Relaxed surfaces of Pd4P (Pm)

Miller indices refer to the conventional cell with roughly a = 5.2 Å, b = 7.6 Å, c = 5.7 Å, beta = 90.0°. A slab's termination, or an adsorbate's site, needn't be the most stable one. Unless it was free, the lattice is the bulk crystal's, which may come from another functional.

A (011) slab (9 P and 36 Pd atoms), relaxed in r2SCAN with the first 15 atoms held:
45
Lattice="5.1483 0 0 -0.0024 9.4778 0 0 0 26.883" pbc="T T F"
Pd 4.907 4.296 11.698
Pd 3.874 1.71 12.22
Pd 4.089 8.211 12.246
Pd 1.534 0.014 12.36
Pd 1.424 6.588 12.404
P 0.862 2.172 12.831
Pd 2.34 4.028 12.878
Pd 4.089 5.993 13.922
P 0.409 7.818 14.032
Pd 0.001 3.442 14.513
Pd 4.907 0.502 14.565
Pd 2.34 1.71 14.63
Pd 2.526 8.363 14.753
P 2.995 3.868 15.077
Pd 1.532 5.752 15.185
Pd 5.099 0.946 7.347
Pd 1.408 6.19 7.845
Pd 3.932 7.742 7.772
Pd 3.954 4.924 7.855
P 0.93 8.424 7.889
Pd 1.562 3.294 7.998
Pd 2.495 0.635 8.321
Pd 4.161 2.616 9.398
P 0.346 4.513 9.45
Pd 0.035 9.433 9.907
Pd 2.259 7.771 10
Pd 4.826 6.578 10.137
Pd 2.448 4.959 10.251
P 3.043 0.352 10.543
Pd 1.592 2.275 10.641
Pd 4.876 7.734 16.246
Pd 4.142 2.131 16.811
Pd 3.926 5.139 16.772
Pd 1.402 0.524 16.921
Pd 1.574 3.442 16.858
Pd 2.294 7.431 17.415
P 0.908 5.552 17.49
Pd 3.962 9.389 18.499
P 0.403 1.646 18.646
Pd 4.992 3.828 19.029
Pd 2.538 2.276 19.121
Pd 5.066 6.798 19.137
Pd 2.47 5.283 19.2
Pd 1.34 9.132 19.619
P 2.968 7.541 19.658

A (011) slab (18 P and 72 Pd atoms), relaxed in r2SCAN with the first 32 atoms held:
90
Lattice="5.1483 0 0 -0.0049 18.9556 0 0 0 27.9553" pbc="T T F"
Pd 4.907 4.296 11.698
Pd 4.905 13.774 11.698
Pd 3.874 1.71 12.22
Pd 4.089 8.211 12.246
Pd 3.872 11.188 12.22
Pd 4.087 17.689 12.246
Pd 1.534 0.014 12.36
Pd 1.424 6.588 12.404
Pd 1.532 9.491 12.36
Pd 1.422 16.066 12.404
P 0.862 2.172 12.831
P 0.86 11.65 12.831
Pd 2.34 4.028 12.878
Pd 2.338 13.506 12.878
Pd 4.089 5.993 13.922
Pd 4.087 15.471 13.922
P 0.409 7.818 14.032
P 0.407 17.296 14.032
Pd 0.001 3.442 14.513
Pd -0.001 12.92 14.513
Pd 4.907 0.502 14.565
Pd 2.34 1.71 14.63
Pd 4.905 9.98 14.565
Pd 2.338 11.188 14.63
Pd 2.526 8.363 14.753
Pd 2.524 17.841 14.753
P 2.995 3.868 15.077
P 2.993 13.346 15.077
Pd 1.532 5.752 15.185
Pd 1.529 15.23 15.185
Pd 4.905 7.74 16.257
Pd 4.902 17.217 16.257
Pd 5.103 0.946 7.335
Pd 3.913 7.712 7.821
Pd 1.441 15.697 7.846
Pd 3.939 17.224 7.772
Pd 4.017 4.864 7.85
Pd 1.484 6.054 7.859
Pd 3.991 14.426 7.875
P 0.933 17.907 7.867
Pd 1.577 3.242 7.999
P 0.956 8.222 8.029
Pd 1.639 12.851 8.011
Pd 2.501 0.618 8.317
Pd 2.314 10.096 8.324
Pd 4.165 2.582 9.41
Pd 4.076 12.082 9.408
P 0.385 4.475 9.474
P 0.344 13.938 9.469
Pd 5.134 9.476 9.79
Pd 0.05 18.888 9.897
Pd 2.272 7.776 10.028
Pd 2.286 17.251 10.013
Pd 4.882 6.579 10.128
Pd 4.857 16.037 10.132
Pd 2.494 4.95 10.258
Pd 2.439 14.457 10.265
P 3.06 0.357 10.542
P 3.019 9.891 10.496
Pd 1.592 2.274 10.647
Pd 1.526 11.762 10.631
Pd 4.121 2.14 16.818
Pd 3.916 5.161 16.757
Pd 4.148 11.618 16.811
Pd 3.936 14.62 16.763
Pd 1.433 0.508 16.92
Pd 1.578 3.451 16.869
Pd 1.417 10.012 16.924
Pd 1.58 12.932 16.859
Pd 2.314 7.441 17.418
Pd 2.325 16.9 17.412
P 0.896 5.569 17.501
P 0.91 15.047 17.496
Pd 3.986 9.406 18.492
Pd 4.02 18.829 18.46
P 0.453 1.727 18.556
P 0.419 11.147 18.641
Pd 5.02 3.922 19.025
Pd 5.009 13.326 19.029
Pd 5.097 6.858 19.148
Pd 2.556 11.775 19.123
Pd 2.526 2.33 19.203
Pd 2.492 5.31 19.208
Pd 2.493 14.752 19.196
Pd 5.11 16.281 19.178
Pd 1.372 9.168 19.629
P 2.983 7.561 19.659
P 2.991 16.997 19.658
Pd 1.434 18.614 19.653
Pd 4.745 1.551 20.586

A (100) slab (9 P and 36 Pd atoms), relaxed in r2SCAN with the first 15 atoms held:
45
Lattice="5.713 0 0 0 7.5625 0 0 0 28.8474" pbc="T T F"
Pd 2.835 0 12.288
Pd 1.062 2.391 12.505
Pd 1.062 5.172 12.505
Pd 3.978 2.378 13.322
Pd 3.978 5.185 13.322
Pd 5.708 0 13.565
P 2.249 3.781 13.974
P 3.6 0 14.425
Pd 0.209 3.781 14.988
Pd 1.923 1.438 15.096
Pd 1.923 6.125 15.096
Pd 4.757 1.453 15.903
Pd 4.757 6.11 15.903
Pd 3.152 3.781 16.091
P 0.701 0 16.559
Pd 2.478 0 7.198
Pd 1.037 2.384 7.549
Pd 1.037 5.178 7.549
Pd 4.007 2.34 8.235
Pd 4.007 5.223 8.235
Pd 5.7 0 8.307
P 2.276 3.781 8.824
P 3.626 0 9.059
Pd 1.951 1.396 9.972
Pd 0.263 3.781 9.984
Pd 1.951 6.166 9.972
Pd 4.753 1.422 10.76
Pd 4.753 6.14 10.76
Pd 3.176 3.781 10.941
P 0.702 0 11.401
Pd 2.825 0 17.474
Pd 1.068 2.369 17.635
Pd 1.068 5.194 17.635
Pd 3.941 2.361 18.471
Pd 3.941 5.201 18.471
Pd 5.679 0 18.693
P 2.228 3.781 19.065
P 3.552 0 19.662
Pd 0.169 3.781 19.981
Pd 1.882 1.424 20.389
Pd 1.882 6.139 20.389
Pd 4.798 1.428 21.003
Pd 3.289 3.781 21.019
Pd 4.798 6.135 21.003
P 0.69 0 21.8

A (10-1) slab (9 P and 36 Pd atoms), relaxed in r2SCAN with the first 15 atoms held:
45
Lattice="7.5625 0 0 0 7.6888 0 0 0 24.8418" pbc="T T F"
Pd 3.781 3.131 10.965
Pd 2.378 5.691 11.029
Pd 5.185 5.691 11.029
Pd 0 7.231 11.027
P 0 1.713 11.803
P 0 5.232 12.101
Pd 2.391 0.714 12.375
Pd 5.172 0.714 12.375
Pd 1.453 3.384 12.426
Pd 6.11 3.384 12.426
P 3.781 6.538 12.671
Pd 3.781 4.449 13.639
Pd 1.438 6.029 13.723
Pd 6.125 6.029 13.723
Pd 0 0.797 13.876
Pd 0 2.949 7.253
Pd 2.369 1.322 7.377
Pd 5.193 1.322 7.377
Pd 3.781 6.473 7.63
P 0 5.094 7.845
P 0 0.907 8.167
Pd 2.371 4.155 8.5
Pd 5.191 4.155 8.5
Pd 1.376 6.75 8.596
Pd 6.186 6.75 8.596
P 3.781 2.345 8.849
Pd 3.781 0.266 9.887
Pd 1.387 1.791 9.908
Pd 6.176 1.791 9.908
Pd 0 4.292 10.016
Pd 2.393 2.198 14.78
Pd 5.169 2.198 14.78
Pd 3.781 7.337 14.792
Pd 0 3.714 14.894
P 0 5.894 15.696
P 0 1.734 16.067
Pd 2.393 4.986 16.122
Pd 5.169 4.986 16.122
Pd 1.431 7.617 16.26
Pd 6.131 7.617 16.26
P 3.781 3.16 16.384
Pd 3.781 1.066 17.162
Pd 1.504 2.683 17.418
Pd 6.058 2.683 17.418
Pd 0 5.024 17.695

A (001) slab (6 P and 24 Pd atoms), relaxed in r2SCAN with the first 12 atoms held:
30
Lattice="5.1483 0 0 0 7.5625 0 0 0 25.4921" pbc="T T F"
Pd 4.91 2.378 10.908
Pd 4.91 5.185 10.908
Pd 2.343 1.453 11.688
Pd 2.343 6.11 11.688
Pd 0.004 0 12.639
Pd 1.427 3.781 12.853
P 2.998 0 13.346
Pd 4.092 2.391 13.706
Pd 4.092 5.172 13.706
Pd 1.534 1.438 14.568
Pd 1.534 6.125 14.568
P 0.412 3.781 14.893
Pd 1.726 3.781 7.361
P 3.135 0 7.676
Pd 4.075 2.265 8.089
Pd 4.075 5.298 8.089
Pd 1.542 1.396 8.832
Pd 1.542 6.166 8.832
P 0.38 3.781 9.134
Pd 3.872 0 9.841
Pd 2.486 3.781 10.14
P 0.875 0 10.508
Pd 3.962 0 15.426
Pd 2.533 3.781 15.785
P 0.956 0 16.388
Pd 4.918 2.365 16.565
Pd 4.918 5.197 16.565
Pd 2.364 1.431 17.36
Pd 2.364 6.131 17.36
Pd 4.699 0 18.111

A (120) slab (12 P and 48 Pd atoms), relaxed in r2SCAN with the first 23 atoms held:
60
Lattice="5.713 0 0 0.0044 12.7754 0 0 0 26.666" pbc="T T F"
Pd 2.837 1.026 11.18
Pd 4.761 3.121 11.443
Pd 1.93 10.687 11.683
Pd 5.715 12.772 11.935
Pd 4.763 10.027 12.149
P 2.254 6.055 12.177
Pd 1.067 8.062 12.429
P 3.607 12.079 12.445
Pd 0.213 5.238 12.778
Pd 3.982 7.412 12.923
Pd 1.064 2.266 13.235
Pd 3.157 4.348 13.431
Pd 3.98 1.6 13.708
P 0.708 10.359 13.708
Pd 1.93 12.39 14.001
Pd 2.84 9.652 14.227
Pd 4.763 11.747 14.491
Pd 1.928 6.538 14.73
Pd 5.713 8.623 14.983
P 2.252 1.906 15.225
Pd 4.761 5.878 15.196
Pd 1.064 3.912 15.476
P 3.605 7.93 15.492
Pd 0.968 10.358 7.373
P 0.754 6.043 7.793
Pd 1.977 7.879 7.897
Pd 4.007 9.757 7.902
Pd 2.827 5.166 8.124
Pd 4.679 7.183 8.364
Pd 1.893 2.093 8.653
Pd 5.693 4.146 8.749
Pd 4.743 1.41 9.059
P 2.225 10.227 9.225
P 3.599 3.442 9.365
Pd 1.064 12.246 9.406
Pd 0.237 9.234 9.826
Pd 3.984 11.599 9.918
Pd 0.968 6.406 10.207
Pd 3.13 8.443 10.384
P 0.69 1.715 10.6
Pd 3.95 5.717 10.664
Pd 1.907 3.771 10.944
Pd 0.197 1.113 15.837
Pd 3.976 3.249 16.006
Pd 1.092 10.904 16.217
Pd 3.205 0.242 16.435
Pd 3.959 10.135 16.684
P 0.751 6.083 16.766
Pd 1.926 8.107 17.103
Pd 2.867 5.431 17.44
Pd 4.824 7.499 17.526
Pd 1.82 2.4 17.757
Pd 5.669 4.397 18.061
P 2.279 10.694 18.202
Pd 4.77 1.672 18.26
Pd 1.133 12.626 18.392
P 3.592 3.547 18.478
Pd 0.234 9.87 18.631
Pd 4.094 11.901 18.809
Pd 3.352 9.093 19.284

A (11-1) slab (12 P and 48 Pd atoms), relaxed in r2SCAN with the first 24 atoms held:
60
Lattice="7.6888 0 0 -3.4456 8.4749 0 0 0 27.5554" pbc="T T F"
Pd 2.458 8.099 11.326
P 5.394 2.19 11.445
Pd 4.701 6.306 11.685
Pd 3.529 3.564 11.809
Pd -0.206 1.753 12.309
Pd 0.86 4.378 12.277
P 2.53 5.956 12.377
P -0.989 5.821 12.644
Pd -1.448 8.426 12.76
Pd 4.557 1.233 13.336
Pd 5.903 3.806 13.441
Pd 0.86 6.971 13.589
Pd 1.998 2.457 14.027
Pd 3.529 7.831 13.967
Pd 3.446 5.02 14.228
Pd -1.786 6.372 14.739
P 1.151 0.463 14.859
Pd 0.458 4.579 15.098
Pd -0.714 1.837 15.222
Pd 3.239 0.026 15.722
Pd 4.305 2.652 15.691
P -1.713 4.229 15.79
P 2.456 4.094 16.057
Pd 1.998 6.7 16.173
Pd 2.677 5.914 7.404
Pd -3.205 8.359 7.44
Pd 0.114 2.727 7.511
Pd 2.473 1.389 8.004
P 1.933 3.889 8.179
Pd 1.111 8.072 8.32
Pd 0.036 5.348 8.381
P -1.112 7.586 8.489
Pd 5.034 5.986 8.924
Pd 4.033 3.441 8.982
P 3.195 7.598 9.116
Pd 6.242 1.566 9.363
Pd 1.225 2.871 10.076
Pd 2.363 5.581 10.087
Pd 0.946 0.116 10.162
Pd 3.562 1.102 10.585
Pd -1.393 4.121 10.582
Pd -0.202 6.817 10.708
Pd -3.113 7.989 16.763
Pd 1.64 2.096 16.875
Pd 4.32 5.228 17.016
Pd 5.483 0.765 17.28
Pd -0.647 6.116 17.339
Pd -0.838 3.279 17.645
Pd 1.776 4.576 18.211
P 1.132 7.374 18.2
Pd 2.559 0.096 18.645
Pd 3.973 2.832 18.572
Pd 3.218 6.881 18.958
Pd -0.086 1.027 19.109
P 1.865 2.249 19.257
Pd 5.637 4.961 19.498
P 5.93 2.661 19.77
Pd 4.999 0.542 20.005
Pd 0.336 6.326 19.989
Pd 0.276 3.566 20.282
